Relaxed structures from a DFT study of these cases:
- an O vacancy with added NH near the interface of amorphous HfO2 on amorphous In2O3
- an O vacancy near the interface of amorphous HfO2 on amorphous In2O3

They can include metastable forms and reference structures, such as a clean host or a free molecule. Learned potentials proposed many of the starting structures, and made any amorphous part.

A periodic cell (HHf40In52NO157, charge +1, net moment 1 μB), relaxed in r2SCAN:
251
Lattice="11 0 0 0 11 0 0 0 26.2338" pbc="T T T"
O 10.89 9.492 0.026
O 9.532 7.13 0.236
Hf 7.741 8.127 0.203
Hf 5.654 5.438 0.34
O 5.836 9.451 0.275
O 10.997 4.579 0.449
In 1.834 5.69 0.53
O 3.948 6.402 0.511
In 9.83 0.242 0.603
O 1.071 0.827 0.584
O 7.73 0.898 0.738
O 2.731 3.677 1.001
O 2.778 9.667 1.107
In 4.29 8.27 1.342
In 5.739 0.333 1.398
In 0.782 2.905 1.433
O 3.793 1.265 1.596
O 6.606 7.129 1.643
O 8.703 9.364 1.639
O 9.926 1.974 1.889
In 10.765 8.36 1.921
In 7.944 2.833 2.051
O 5.597 4.585 2.13
O 1.527 7.232 2.059
In 2.14 0.134 2.458
O 6.114 2.002 2.658
In 4.198 3.053 2.711
O 1.048 4.752 2.935
O 8.248 4.644 3.156
O 0.247 10.176 3.189
O 5.695 10.157 3.24
O 1.401 1.942 3.312
O 4.293 7.47 3.331
In 7.544 9.14 3.305
In 6.493 5.938 3.46
In 10.173 5.322 3.603
O 9.927 7.424 3.653
In 2.394 6.418 3.753
In 10.323 1.358 3.906
O 8.289 1.909 4.083
O 3.516 4.498 4.208
O 2.805 10.517 4.442
O 7.1 7.592 4.529
In 6.398 0.901 4.559
O 4.368 1.98 4.65
O 10.435 3.393 4.744
In 1.578 3.586 4.696
In 4.337 9.005 4.797
O 7.985 10.341 4.948
In 0.955 9.656 5.205
O 2.313 7.992 5.283
In 8.326 3.597 5.421
O 6.45 5.004 5.419
O 1.291 5.568 5.598
In 8.958 7.564 5.586
O 9.272 5.533 5.7
O 10.752 0.507 5.754
In 4.853 3.683 5.809
In 3.256 0.839 6.099
O 5.197 10.673 6.143
O 6.73 2.385 6.185
O 1.841 2.515 6.485
O 10.419 8.851 6.494
O 4.684 7.876 6.6
In 9.051 10.532 6.678
In 2.735 6.619 6.908
In 10.763 5.028 7.07
In 6.093 6.321 7.125
O 7.656 7.877 7.206
O 4.254 5.146 7.257
O 4.239 2.3 7.448
O 9.6 3.177 7.402
N 1.944 10.559 7.437
In 0.209 1.728 7.531
In 6.04 1.33 7.818
In 5.799 9.305 7.833
O 7.462 10.757 8.087
O 1.621 5.036 8.155
O 10.183 0.123 8.411
O 10.267 6.585 8.418
In 2.971 3.541 8.523
O 7.336 5.169 8.602
O 1.962 7.656 8.643
In 0.348 9.19 8.578
O 4.729 10.901 8.944
In 8.327 7.16 9.098
O 5.94 7.623 9.082
O 1.493 2.083 9.316
In 8.648 3.459 9.332
H 2.651 7.816 9.329
In 2.658 0.257 9.511
O 6.614 2.398 9.544
O 9.567 8.88 9.713
In 0.756 5.893 9.844
O 10.479 4.226 9.883
In 8.646 10.806 10.013
In 6.008 4.51 10.14
O 4.019 4.171 10.178
O 1.397 9.855 10.371
O 9.286 1.792 10.629
In 5.584 0.81 10.777
O 6.66 9.996 10.828
In 0.321 2.782 11.104
O 3.473 7.447 11.085
In 5.648 8.011 11.12
O 3.6 1.062 11.237
O 7.914 7.293 11.172
O 7.795 4.272 11.282
O 1.641 4.728 11.536
O 0.432 7.129 11.462
O 5.687 5.923 11.698
In 9.665 8.263 11.838
In 1.94 8.593 11.938
In 3.627 5.428 11.954
O 8.986 10.279 12.083
In 8.242 2.599 12.425
O 6.662 1.226 12.462
In 7.622 5.869 12.743
O 1.047 1.664 12.774
O 10.198 3.667 12.828
In 3.11 2.164 12.936
In 0.189 5.494 13.009
O 4.411 3.713 13.107
O 5.799 8.65 13.148
In 7.088 10.281 13.166
O 0.189 9.023 13.306
O 9.46 6.779 13.426
O 3.128 9.073 13.55
In 10.209 10.82 13.664
O 9.239 1.61 14.016
O 3.926 6.121 14.122
O 7.181 3.514 14.164
O 1.491 4.071 14.268
O 3.673 1.01 14.565
Hf 0.135 2.662 14.569
O 6.642 6.054 14.569
O 8.787 9.379 14.649
Hf 4.529 8.106 14.728
Hf 5.368 4.328 14.804
O 0.77 6.502 14.77
In 2.241 10.462 14.798
O 6.88 0.361 15.12
O 0.497 0.565 15.152
Hf 10.445 8.01 15.182
Hf 2.415 5.54 15.529
Hf 7.926 2.231 15.616
O 9.67 3.643 15.638
O 1.193 8.888 15.722
O 6.225 8.476 15.796
O 3.568 3.88 15.912
O 3.861 9.775 16.067
Hf 4.916 0.643 16.19
O 5.884 2.624 16.246
O 9.193 6.537 16.257
O 3.356 7.219 16.331
Hf 7.13 6.849 16.456
Hf 8.046 10.077 16.492
O 9.13 0.829 16.567
O 0.895 2.475 16.584
O 5.683 5.369 16.706
O 10.009 9.337 16.89
Hf 9.384 4.741 17.28
Hf 0.086 0.812 17.411
O 1.736 5.089 17.376
Hf 2.272 8.562 17.379
O 8.027 3.238 17.474
O 6.242 10.75 17.477
O 3.639 1.189 17.61
Hf 2.558 3.154 17.647
O 7.801 8.38 17.763
O 1.488 10.441 17.892
Hf 6.23 4.001 18.007
O 0.658 7.509 18.103
O 7.639 5.627 18.241
O 4.388 3.457 18.551
O 10.601 4.475 18.78
Hf 9.924 8.637 18.823
O 8.479 10.393 18.806
O 1.484 1.709 18.947
O 10.063 1.592 19.034
Hf 6.563 9.696 19.129
O 3.168 9.078 19.188
Hf 2.915 0.183 19.374
Hf 1.201 5.854 19.359
O 5.823 7.862 19.36
O 2.122 3.921 19.638
O 3.137 6.3 19.562
O 9.048 7.21 19.894
O 4.958 10.745 19.909
Hf 0.228 2.958 20.136
O 6.123 4.481 20.08
Hf 7.137 6.417 20.205
O 10.495 9.929 20.249
Hf 8.937 0.613 20.427
Hf 4.083 3.687 20.524
Hf 4.02 7.699 20.497
O 7.2 1.812 20.592
O 0.493 7.449 20.622
O 3.659 1.722 20.782
O 7.187 10.253 21.056
O 0.277 4.93 21.182
O 1.922 10.774 21.207
O 9.575 2.503 21.344
O 8.422 5.148 21.278
Hf 5.621 0.793 21.537
O 5.475 6.672 21.488
Hf 0.846 9.116 21.723
Hf 7.445 3.504 21.83
Hf 9.896 6.543 21.83
O 1.084 2.488 21.996
O 3.189 4.732 21.984
O 7.799 7.604 21.99
O 2.779 8.092 22.03
O 5.368 2.864 22.149
O 9.326 0.138 22.375
O 10.016 8.534 22.63
O 4.256 10.935 22.731
Hf 2.466 1.077 22.825
Hf 8.055 9.568 22.883
Hf 1.315 4.458 23.02
O 6.454 4.799 23.19
O 0.67 6.48 23.191
Hf 10.229 1.808 23.286
Hf 6.467 6.82 23.36
O 6.786 0.341 23.519
O 8.205 2.798 23.517
Hf 4.438 4.407 23.617
O 6.17 8.851 23.637
O 0.809 0.617 23.83
O 2.998 2.828 23.819
O 1.161 9.056 23.814
O 9.239 6.282 23.884
O 4.543 6.452 23.925
O 10.758 3.673 24.02
Hf 2.627 7.322 23.986
O 2.496 5.234 24.517
Hf 5.035 10.315 24.531
Hf 10.485 7.874 24.674
O 8.605 9.026 24.796
O 3.143 0.434 24.866
O 3.537 8.912 24.919
O 9.351 1.144 25.018
Hf 7.425 1.793 25.099
In 9.418 4.781 25.356
O 6.886 6.572 25.392
O 5.005 3.871 25.501
O 5.492 1.121 25.593
O 1.296 7.381 25.598
Hf 1.788 10.094 25.554
In 3.556 2.241 25.88
O 7.822 3.648 26.215

A periodic cell (HHf40In52NO157, charge +1, net moment 1 μB), relaxed in r2SCAN:
251
Lattice="11 0 0 0 11 0 0 0 26.2338" pbc="T T T"
O 10.87 9.467 0.043
Hf 7.717 8.123 0.2
Hf 5.566 5.465 0.337
O 9.505 7.141 0.284
O 5.827 9.475 0.257
O 10.95 4.542 0.476
In 1.819 5.622 0.513
In 9.769 0.197 0.592
O 1.059 0.771 0.573
O 3.873 6.433 0.57
O 7.701 0.886 0.723
O 2.685 3.64 0.992
O 2.703 9.548 1.191
In 0.74 2.797 1.296
In 5.734 0.342 1.394
In 4.371 8.291 1.407
O 3.774 1.237 1.587
O 6.494 7.199 1.65
O 8.65 9.389 1.641
O 9.888 1.933 1.858
In 7.925 2.863 2.04
In 10.671 8.417 1.951
O 5.544 4.609 2.123
O 1.454 7.205 2.115
In 2.125 0.135 2.471
O 6.096 2.015 2.64
In 4.168 3.045 2.706
O 1.067 5.076 2.873
O 8.203 4.718 3.062
O 1.391 2.035 3.231
O 5.651 10.149 3.213
O 0.225 10.209 3.191
In 7.52 9.17 3.335
O 4.282 7.494 3.398
In 6.449 5.966 3.463
In 10.106 5.384 3.556
O 9.859 7.476 3.65
In 10.301 1.4 3.882
In 2.449 6.474 3.886
O 8.272 2.002 4.078
O 3.478 4.506 4.188
O 2.779 10.569 4.44
O 7.084 7.611 4.537
In 6.372 0.951 4.565
O 4.358 2.021 4.643
O 10.447 3.473 4.581
In 1.556 3.64 4.678
In 4.324 9.064 4.849
O 7.958 10.437 4.916
O 2.296 8.062 5.322
In 0.932 9.724 5.252
O 6.419 5.037 5.417
In 8.302 3.631 5.45
O 1.284 5.597 5.602
In 8.925 7.562 5.631
O 10.71 0.563 5.73
O 9.267 5.534 5.656
In 4.816 3.728 5.82
In 3.241 0.886 6.11
O 5.192 10.72 6.131
O 6.707 2.419 6.19
O 1.804 2.514 6.424
O 10.355 8.894 6.456
O 4.647 7.953 6.663
In 9.02 10.568 6.668
In 2.652 6.716 7.041
In 10.75 5.043 7.069
O 4.203 5.207 7.245
In 6.032 6.352 7.161
O 7.598 7.905 7.211
O 4.221 2.352 7.445
O 9.599 3.184 7.351
N 2.034 10.519 7.422
In 0.221 1.724 7.538
H 2.684 9.724 7.452
In 6.024 1.369 7.832
In 5.802 9.331 7.891
O 1.59 4.998 8.144
O 7.45 10.79 8.086
O 10.178 0.126 8.394
O 10.113 6.516 8.394
In 2.969 3.571 8.562
O 7.291 5.159 8.595
O 1.721 7.655 8.62
In 0.339 9.201 8.598
O 4.734 10.941 8.947
In 8.262 7.175 9.125
O 5.951 7.626 9.125
O 1.505 2.083 9.299
In 8.675 3.504 9.325
In 2.649 0.258 9.526
O 6.623 2.4 9.562
O 9.536 8.884 9.71
In 0.761 6.013 9.778
O 10.509 4.26 9.863
In 8.653 10.826 10.01
O 4.034 4.154 10.206
In 6.022 4.493 10.173
O 1.339 9.94 10.426
O 9.303 1.816 10.609
In 5.59 0.812 10.792
O 6.654 9.992 10.836
In 0.345 2.835 11.098
O 3.604 1.059 11.25
O 7.905 7.306 11.214
In 5.647 7.986 11.174
O 7.836 4.281 11.279
O 3.54 7.412 11.26
O 1.642 4.747 11.518
O 0.426 7.147 11.473
O 5.715 5.88 11.747
In 9.669 8.28 11.839
In 1.968 8.598 11.879
In 3.632 5.407 11.981
O 8.994 10.301 12.078
In 8.262 2.599 12.415
O 6.68 1.231 12.468
O 1.033 1.68 12.774
O 10.204 3.69 12.839
In 7.653 5.856 12.765
In 3.101 2.152 12.947
In 0.213 5.516 12.99
O 4.401 3.697 13.133
O 5.805 8.665 13.19
In 7.103 10.285 13.169
O 0.191 9.032 13.32
O 9.478 6.793 13.442
O 3.11 9.063 13.561
In 10.23 10.84 13.644
O 9.243 1.617 14.02
O 7.178 3.512 14.161
O 3.967 6.098 14.184
O 1.503 4.076 14.273
O 3.662 1.002 14.578
Hf 0.136 2.68 14.568
O 6.684 6.04 14.598
O 8.775 9.396 14.647
Hf 4.516 8.113 14.738
Hf 5.367 4.336 14.812
O 0.778 6.503 14.778
In 2.228 10.448 14.795
O 6.871 0.369 15.132
O 0.499 0.576 15.16
Hf 10.441 8.01 15.163
Hf 2.417 5.54 15.547
Hf 7.921 2.237 15.613
O 9.668 3.651 15.646
O 1.178 8.886 15.742
O 6.21 8.467 15.828
O 3.562 3.872 15.937
O 3.848 9.777 16.083
Hf 4.907 0.641 16.194
O 5.881 2.628 16.257
O 9.197 6.544 16.281
O 3.34 7.224 16.355
Hf 7.124 6.843 16.467
Hf 8.038 10.082 16.489
O 9.122 0.83 16.574
O 0.886 2.484 16.598
O 5.672 5.37 16.725
O 9.997 9.341 16.891
Hf 9.386 4.743 17.287
Hf 0.08 0.811 17.403
O 1.736 5.093 17.4
Hf 2.256 8.562 17.392
O 8.025 3.243 17.477
O 6.231 10.742 17.484
O 3.635 1.187 17.625
Hf 2.555 3.152 17.652
O 7.8 8.379 17.788
O 1.48 10.442 17.905
Hf 6.225 3.996 18.011
O 0.649 7.513 18.146
O 7.633 5.622 18.259
O 4.385 3.451 18.568
O 10.597 4.469 18.799
Hf 9.893 8.632 18.811
O 8.466 10.395 18.814
O 10.059 1.577 19.042
O 1.478 1.703 18.959
Hf 6.553 9.687 19.129
O 3.153 9.061 19.215
Hf 2.904 0.176 19.375
Hf 1.198 5.846 19.378
O 5.818 7.851 19.392
O 3.14 6.273 19.609
O 2.114 3.911 19.658
O 9.06 7.187 19.91
O 4.946 10.738 19.913
Hf 0.221 2.945 20.138
O 6.122 4.471 20.097
Hf 7.136 6.406 20.212
O 10.477 9.896 20.264
Hf 8.931 0.597 20.429
Hf 4.07 3.684 20.532
Hf 4.014 7.689 20.524
O 7.192 1.795 20.602
O 0.512 7.419 20.68
O 3.651 1.715 20.795
O 7.173 10.235 21.065
O 0.266 4.913 21.208
O 1.913 10.755 21.218
O 9.569 2.488 21.35
O 8.414 5.138 21.303
Hf 5.606 0.781 21.535
O 5.47 6.652 21.523
Hf 0.834 9.102 21.743
Hf 7.439 3.488 21.831
Hf 9.893 6.529 21.843
O 1.075 2.47 22.008
O 3.18 4.719 22.015
O 7.799 7.591 22.003
O 2.783 8.071 22.074
O 5.361 2.852 22.162
O 9.315 0.117 22.38
O 10.011 8.516 22.66
O 4.248 10.921 22.739
Hf 2.454 1.05 22.827
Hf 8.043 9.55 22.885
Hf 1.305 4.436 23.03
O 6.455 4.771 23.22
O 0.645 6.447 23.242
Hf 10.226 1.781 23.279
Hf 6.476 6.791 23.375
O 6.78 0.314 23.525
O 8.21 2.786 23.519
Hf 4.441 4.376 23.624
O 6.162 8.822 23.654
O 0.797 0.58 23.819
O 2.998 2.796 23.832
O 9.207 6.266 23.912
O 1.152 9.014 23.851
O 10.764 3.636 24.05
O 4.552 6.415 23.988
Hf 2.625 7.294 24.018
O 2.482 5.205 24.544
Hf 5.026 10.294 24.533
Hf 10.471 7.843 24.7
O 8.592 9.014 24.811
O 3.123 0.387 24.892
O 9.345 1.12 25.014
O 3.531 8.883 24.951
Hf 7.415 1.77 25.086
In 9.387 4.727 25.336
O 6.873 6.551 25.426
O 4.969 3.869 25.528
O 5.471 1.122 25.574
O 1.282 7.349 25.647
Hf 1.788 10.034 25.584
In 3.557 2.212 25.872
O 7.816 3.604 26.199

A periodic cell (HHf40In52NO157, charge +1, net moment 1 μB), relaxed in r2SCAN:
251
Lattice="11 0 0 0 11 0 0 0 26.2338" pbc="T T T"
O 10.883 9.511 0.01
Hf 7.711 8.166 0.189
Hf 5.557 5.49 0.33
O 9.517 7.162 0.252
O 5.843 9.487 0.251
O 10.988 4.593 0.436
In 1.807 5.705 0.497
In 9.849 0.258 0.626
O 1.079 0.848 0.578
O 3.877 6.46 0.601
O 7.745 0.897 0.749
O 2.736 3.687 1.003
O 2.78 9.655 1.113
In 5.751 0.35 1.381
In 0.786 2.919 1.422
In 4.34 8.32 1.433
O 3.801 1.268 1.592
O 8.666 9.364 1.637
O 6.469 7.252 1.687
O 9.92 2.012 1.891
In 10.705 8.338 1.873
In 7.94 2.876 2.018
O 5.612 4.611 2.113
O 1.432 7.187 2.096
In 2.134 0.148 2.435
O 6.128 2.01 2.651
In 4.221 3.047 2.693
O 1.034 4.696 2.934
O 8.312 4.74 2.979
O 0.177 10.208 3.064
O 5.647 10.138 3.21
O 1.38 1.943 3.318
In 7.518 9.152 3.307
In 6.595 5.915 3.436
O 4.089 7.566 3.445
In 10.185 5.364 3.589
In 2.416 6.295 3.676
O 9.917 7.471 3.68
In 10.294 1.481 3.916
O 8.273 2.049 4.099
O 3.539 4.454 4.179
O 2.717 10.509 4.431
O 7.065 7.6 4.528
In 6.392 0.942 4.563
O 4.374 1.962 4.65
In 1.602 3.582 4.708
O 10.468 3.47 4.824
In 4.365 9.082 4.846
O 7.953 10.427 4.903
In 0.735 9.735 5.04
O 6.473 4.976 5.401
In 8.319 3.602 5.543
O 1.421 5.712 5.52
In 8.917 7.565 5.615
O 10.698 0.545 5.724
O 9.263 5.543 5.656
In 4.858 3.667 5.822
O 2.204 8.345 5.806
In 3.225 0.831 6.104
O 5.166 10.659 6.148
O 6.719 2.359 6.229
O 10.334 8.905 6.433
O 1.82 2.489 6.467
O 4.661 7.87 6.622
H 2.336 8.972 6.553
In 8.995 10.557 6.682
In 10.762 5.022 7.013
In 6.068 6.311 7.141
In 2.715 6.605 7.087
O 7.6 7.881 7.208
O 4.258 5.127 7.262
O 4.222 2.295 7.444
O 9.588 3.169 7.416
N 1.984 10.61 7.528
In 0.213 1.718 7.564
In 6.013 1.33 7.875
In 5.766 9.285 7.9
O 1.578 4.933 8.086
O 7.434 10.75 8.095
O 10.179 0.105 8.39
O 10.141 6.493 8.357
In 2.97 3.51 8.565
O 7.307 5.134 8.592
O 1.761 7.593 8.647
In 0.381 9.16 8.592
O 4.722 10.894 8.976
In 8.289 7.149 9.109
O 5.945 7.588 9.118
O 1.485 2.086 9.337
In 8.68 3.493 9.361
In 2.642 0.25 9.581
O 6.605 2.375 9.593
O 9.56 8.858 9.689
In 0.771 5.975 9.763
O 10.501 4.273 9.913
In 8.659 10.797 10.011
O 4.026 4.176 10.18
In 6.02 4.479 10.167
O 1.333 9.907 10.446
O 9.306 1.795 10.618
In 5.588 0.781 10.829
O 6.671 9.972 10.834
In 0.343 2.824 11.117
O 7.926 7.282 11.193
In 5.665 7.97 11.17
O 3.605 1.085 11.27
O 7.83 4.256 11.285
O 3.558 7.402 11.269
O 1.658 4.723 11.517
O 0.438 7.117 11.464
O 5.729 5.867 11.741
In 9.689 8.258 11.826
In 1.977 8.568 11.892
In 3.644 5.399 11.982
O 9.017 10.275 12.068
In 8.263 2.579 12.427
O 6.699 1.194 12.488
O 1.017 1.64 12.781
In 7.663 5.843 12.761
O 10.208 3.677 12.85
In 3.079 2.174 12.978
In 0.219 5.5 12.981
O 4.421 3.689 13.125
O 5.826 8.648 13.185
In 7.14 10.255 13.192
O 0.205 9.013 13.314
O 9.484 6.784 13.434
O 3.127 9.063 13.56
In 10.279 10.845 13.604
O 9.255 1.598 14.024
O 7.191 3.503 14.16
O 3.978 6.09 14.176
O 1.53 4.04 14.256
O 3.668 1.003 14.583
Hf 0.138 2.667 14.582
O 6.696 6.033 14.594
O 8.795 9.398 14.643
Hf 4.53 8.104 14.734
Hf 5.38 4.331 14.812
O 0.785 6.481 14.768
In 2.243 10.443 14.803
O 6.886 0.365 15.138
O 0.508 0.563 15.166
Hf 10.454 8.007 15.158
Hf 2.428 5.531 15.54
Hf 7.932 2.23 15.618
O 9.677 3.647 15.646
O 1.195 8.87 15.735
O 6.222 8.463 15.82
O 3.576 3.867 15.931
O 3.864 9.77 16.084
Hf 4.921 0.639 16.194
O 5.893 2.625 16.256
O 9.21 6.542 16.274
O 3.353 7.214 16.346
Hf 7.138 6.842 16.463
Hf 8.058 10.082 16.49
O 9.135 0.833 16.58
O 0.896 2.479 16.598
O 5.686 5.369 16.72
O 10.015 9.341 16.887
Hf 9.394 4.744 17.287
Hf 0.093 0.805 17.407
O 1.746 5.087 17.39
Hf 2.274 8.556 17.389
O 8.035 3.242 17.478
O 6.244 10.74 17.482
O 3.649 1.189 17.622
Hf 2.567 3.148 17.652
O 7.815 8.38 17.78
O 1.502 10.439 17.894
Hf 6.237 3.998 18.012
O 0.663 7.509 18.134
O 7.646 5.624 18.254
O 4.395 3.456 18.565
O 10.608 4.474 18.794
Hf 9.91 8.631 18.808
O 8.479 10.396 18.81
O 10.072 1.585 19.038
O 1.49 1.702 18.955
Hf 6.567 9.689 19.126
O 3.166 9.062 19.211
Hf 2.919 0.177 19.373
Hf 1.209 5.849 19.373
O 5.83 7.852 19.384
O 3.155 6.272 19.591
O 2.125 3.914 19.653
O 9.067 7.192 19.902
O 4.96 10.745 19.904
Hf 0.233 2.95 20.137
O 6.129 4.483 20.092
Hf 7.145 6.413 20.213
O 10.495 9.91 20.244
Hf 8.941 0.611 20.423
Hf 4.08 3.697 20.53
Hf 4.03 7.684 20.515
O 7.203 1.809 20.591
O 0.516 7.428 20.661
O 3.664 1.725 20.787
O 7.184 10.251 21.056
O 0.282 4.923 21.2
O 1.926 10.771 21.211
O 9.581 2.498 21.344
O 8.423 5.145 21.3
Hf 5.616 0.795 21.524
O 5.483 6.659 21.529
Hf 0.845 9.116 21.719
Hf 7.448 3.496 21.831
Hf 9.9 6.539 21.836
O 1.087 2.483 22.005
O 3.192 4.742 22.008
O 7.801 7.607 21.987
O 2.79 8.075 22.049
O 5.369 2.867 22.154
O 9.332 0.129 22.371
O 10.014 8.534 22.637
O 4.262 10.934 22.727
Hf 2.473 1.072 22.823
Hf 8.048 9.566 22.873
Hf 1.313 4.454 23.03
O 6.47 4.779 23.223
O 0.636 6.464 23.235
Hf 10.238 1.793 23.282
Hf 6.508 6.798 23.382
O 6.791 0.321 23.517
O 8.215 2.771 23.507
Hf 4.45 4.4 23.622
O 6.176 8.827 23.656
O 0.82 0.605 23.829
O 2.998 2.829 23.828
O 1.162 9.048 23.807
O 9.186 6.295 23.894
O 10.754 3.663 24.024
O 4.577 6.432 24.006
Hf 2.639 7.325 23.993
O 2.49 5.243 24.535
Hf 5.043 10.315 24.525
Hf 10.477 7.883 24.672
O 8.593 9.031 24.798
O 3.15 0.426 24.871
O 3.541 8.914 24.904
O 9.37 1.123 25.019
Hf 7.447 1.772 25.091
In 9.406 4.769 25.336
O 6.885 6.561 25.45
O 4.974 3.892 25.526
Hf 1.796 10.075 25.548
O 5.498 1.139 25.582
O 1.298 7.422 25.608
In 3.547 2.238 25.877
O 7.846 3.604 26.177

A periodic cell (HHf40In52NO157, charge +2), relaxed in r2SCAN:
251
Lattice="11 0 0 0 11 0 0 0 26.2338" pbc="T T T"
O 10.896 9.493 0.038
O 9.527 7.134 0.24
Hf 7.739 8.146 0.203
Hf 5.63 5.459 0.335
O 5.858 9.475 0.26
O 0 4.578 0.458
In 1.84 5.684 0.527
O 3.933 6.431 0.522
In 9.826 0.24 0.595
O 1.088 0.816 0.586
O 7.736 0.905 0.733
O 2.734 3.68 0.999
O 2.79 9.634 1.145
In 5.751 0.345 1.392
In 0.789 2.888 1.406
In 4.361 8.282 1.38
O 3.801 1.268 1.595
O 6.56 7.184 1.656
O 8.698 9.365 1.652
O 9.931 1.973 1.873
In 10.742 8.375 1.936
In 7.952 2.846 2.039
O 5.59 4.598 2.12
O 1.484 7.207 2.074
In 2.155 0.136 2.468
O 6.122 2.01 2.658
In 4.2 3.057 2.711
O 1.056 4.784 2.935
O 8.245 4.667 3.119
O 5.671 10.143 3.217
O 0.247 10.187 3.181
O 1.411 1.957 3.293
In 7.522 9.129 3.31
O 4.282 7.467 3.359
In 6.489 5.935 3.461
In 10.16 5.327 3.59
O 9.935 7.427 3.67
In 2.398 6.431 3.774
In 10.323 1.359 3.881
O 8.29 1.927 4.071
O 3.516 4.496 4.205
O 7.115 7.576 4.536
O 2.788 10.526 4.454
In 6.387 0.904 4.553
O 4.369 1.976 4.648
O 10.438 3.398 4.695
In 1.579 3.596 4.682
In 4.316 9.012 4.811
O 7.953 10.361 4.932
In 0.936 9.668 5.207
O 2.294 8.007 5.297
In 8.335 3.583 5.438
O 6.453 4.989 5.414
O 1.302 5.567 5.6
In 8.97 7.539 5.602
O 10.718 0.502 5.726
O 9.283 5.508 5.701
In 4.851 3.677 5.81
In 3.248 0.843 6.109
O 5.184 10.666 6.138
O 6.736 2.372 6.185
O 1.839 2.55 6.469
O 10.403 8.862 6.495
O 4.676 7.863 6.595
In 9.018 10.533 6.665
In 2.736 6.625 6.918
In 10.78 4.991 7.071
In 6.094 6.308 7.119
O 7.653 7.865 7.203
O 4.255 5.139 7.258
O 9.65 3.132 7.396
In 0.277 1.639 7.532
O 4.237 2.297 7.451
N 1.86 10.694 7.452
In 6.033 1.316 7.811
In 5.788 9.289 7.826
O 7.438 10.737 8.082
O 1.631 5.052 8.164
O 10.129 0.117 8.408
O 10.259 6.564 8.394
In 2.971 3.547 8.524
O 7.345 5.146 8.592
O 1.944 7.685 8.627
In 0.337 9.22 8.561
O 4.713 10.883 8.94
In 8.333 7.141 9.088
O 5.931 7.603 9.066
O 1.497 2.109 9.342
In 8.661 3.43 9.315
H 2.631 7.85 9.312
In 2.648 0.268 9.505
O 6.621 2.376 9.536
O 9.566 8.869 9.71
In 0.739 5.899 9.836
O 10.458 4.239 9.906
In 8.632 10.794 10.013
In 6.012 4.49 10.124
O 4.026 4.138 10.186
O 1.379 9.869 10.362
O 9.289 1.779 10.637
In 5.582 0.805 10.766
O 6.649 9.986 10.809
In 0.324 2.786 11.105
O 3.462 7.449 11.081
In 5.635 7.999 11.093
O 3.602 1.035 11.237
O 7.907 7.29 11.158
O 7.785 4.247 11.286
O 1.637 4.727 11.529
O 0.421 7.123 11.46
O 5.679 5.916 11.67
In 9.658 8.259 11.83
In 3.625 5.418 11.937
In 1.92 8.595 11.914
O 8.964 10.267 12.09
In 8.243 2.578 12.428
O 6.65 1.214 12.458
In 7.614 5.858 12.709
O 1.06 1.664 12.78
O 10.195 3.659 12.84
In 3.123 2.148 12.923
In 0.192 5.49 12.999
O 4.415 3.703 13.102
O 5.769 8.647 13.119
In 7.07 10.271 13.163
O 0.183 9.015 13.297
O 9.451 6.765 13.416
O 3.089 9.08 13.541
In 10.198 10.798 13.676
O 9.242 1.589 14.022
O 3.89 6.122 14.093
O 7.185 3.451 14.187
O 1.483 4.079 14.263
O 6.619 5.997 14.527
O 3.69 0.993 14.558
Hf 0.138 2.656 14.558
Hf 4.476 8.084 14.677
O 8.79 9.358 14.652
Hf 5.376 4.27 14.8
O 0.773 6.502 14.774
In 2.221 10.478 14.778
O 6.89 0.329 15.119
O 0.491 0.572 15.164
Hf 10.403 7.956 15.171
Hf 2.416 5.519 15.52
Hf 7.938 2.189 15.634
O 9.669 3.592 15.666
O 6.198 8.438 15.694
O 1.121 8.932 15.749
O 3.572 3.858 15.903
O 3.82 9.764 16.077
Hf 4.916 0.635 16.195
O 9.144 6.466 16.209
O 5.882 2.587 16.255
O 3.338 7.218 16.306
Hf 7.104 6.801 16.404
Hf 8.042 10.038 16.492
O 9.162 0.761 16.586
O 0.93 2.497 16.575
O 5.679 5.331 16.693
O 9.908 9.078 16.933
Hf 9.369 4.719 17.289
Hf 0.105 0.875 17.431
O 1.779 5.084 17.387
Hf 2.316 8.598 17.356
O 8.024 3.205 17.495
O 6.264 10.773 17.484
O 3.608 1.149 17.603
Hf 2.58 3.154 17.651
O 7.588 8.376 17.681
Hf 6.239 3.986 18.02
O 1.36 10.396 17.985
O 0.757 7.488 18.101
O 7.633 5.622 18.234
O 4.409 3.414 18.559
O 10.62 4.494 18.77
O 8.541 10.3 18.825
O 10.055 1.623 19.033
O 1.489 1.722 18.954
Hf 10.137 8.648 18.951
Hf 6.582 9.702 19.134
O 3.186 9.085 19.174
Hf 1.245 5.854 19.345
Hf 2.917 0.189 19.401
O 5.821 7.888 19.41
O 2.14 3.925 19.641
O 3.178 6.288 19.599
O 9.039 7.288 19.855
O 4.965 10.754 19.913
Hf 0.232 2.983 20.142
O 6.125 4.502 20.079
Hf 7.144 6.438 20.2
Hf 8.948 0.611 20.431
O 10.539 10.016 20.352
Hf 4.094 3.701 20.529
Hf 4.029 7.715 20.52
O 7.211 1.828 20.584
O 0.462 7.539 20.575
O 3.666 1.732 20.787
O 7.201 10.275 21.058
O 0.295 4.978 21.168
O 1.964 10.777 21.231
O 9.585 2.524 21.342
O 8.443 5.175 21.257
Hf 5.631 0.809 21.536
O 5.487 6.681 21.505
Hf 7.464 3.521 21.819
Hf 9.896 6.581 21.836
Hf 0.876 9.151 21.789
O 1.097 2.521 21.995
O 3.199 4.743 21.993
O 7.818 7.615 21.987
O 2.78 8.1 22.049
O 5.38 2.882 22.143
O 9.299 0.179 22.393
O 10.023 8.564 22.655
O 4.27 10.959 22.739
Hf 2.481 1.101 22.835
Hf 8.057 9.593 22.893
Hf 1.32 4.488 23.013
O 6.474 4.811 23.185
O 0.675 6.519 23.172
Hf 10.237 1.833 23.285
Hf 6.491 6.829 23.369
O 6.793 0.348 23.527
O 8.209 2.811 23.509
Hf 4.456 4.417 23.613
O 6.178 8.859 23.634
O 0.809 0.626 23.799
O 3.019 2.84 23.829
O 9.242 6.301 23.881
O 4.565 6.457 23.946
O 1.177 9.068 23.854
O 10.762 3.705 24.015
Hf 2.646 7.333 24.011
O 2.498 5.249 24.516
Hf 5.046 10.328 24.532
Hf 10.488 7.891 24.69
O 8.608 9.049 24.81
O 3.142 0.437 24.878
O 3.554 8.92 24.935
O 9.368 1.174 25.024
Hf 7.436 1.809 25.095
In 9.42 4.8 25.362
O 6.896 6.578 25.408
O 5.009 3.888 25.501
O 5.497 1.141 25.59
O 1.296 7.375 25.609
Hf 1.814 10.088 25.595
In 3.573 2.249 25.879
O 7.833 3.653 26.207
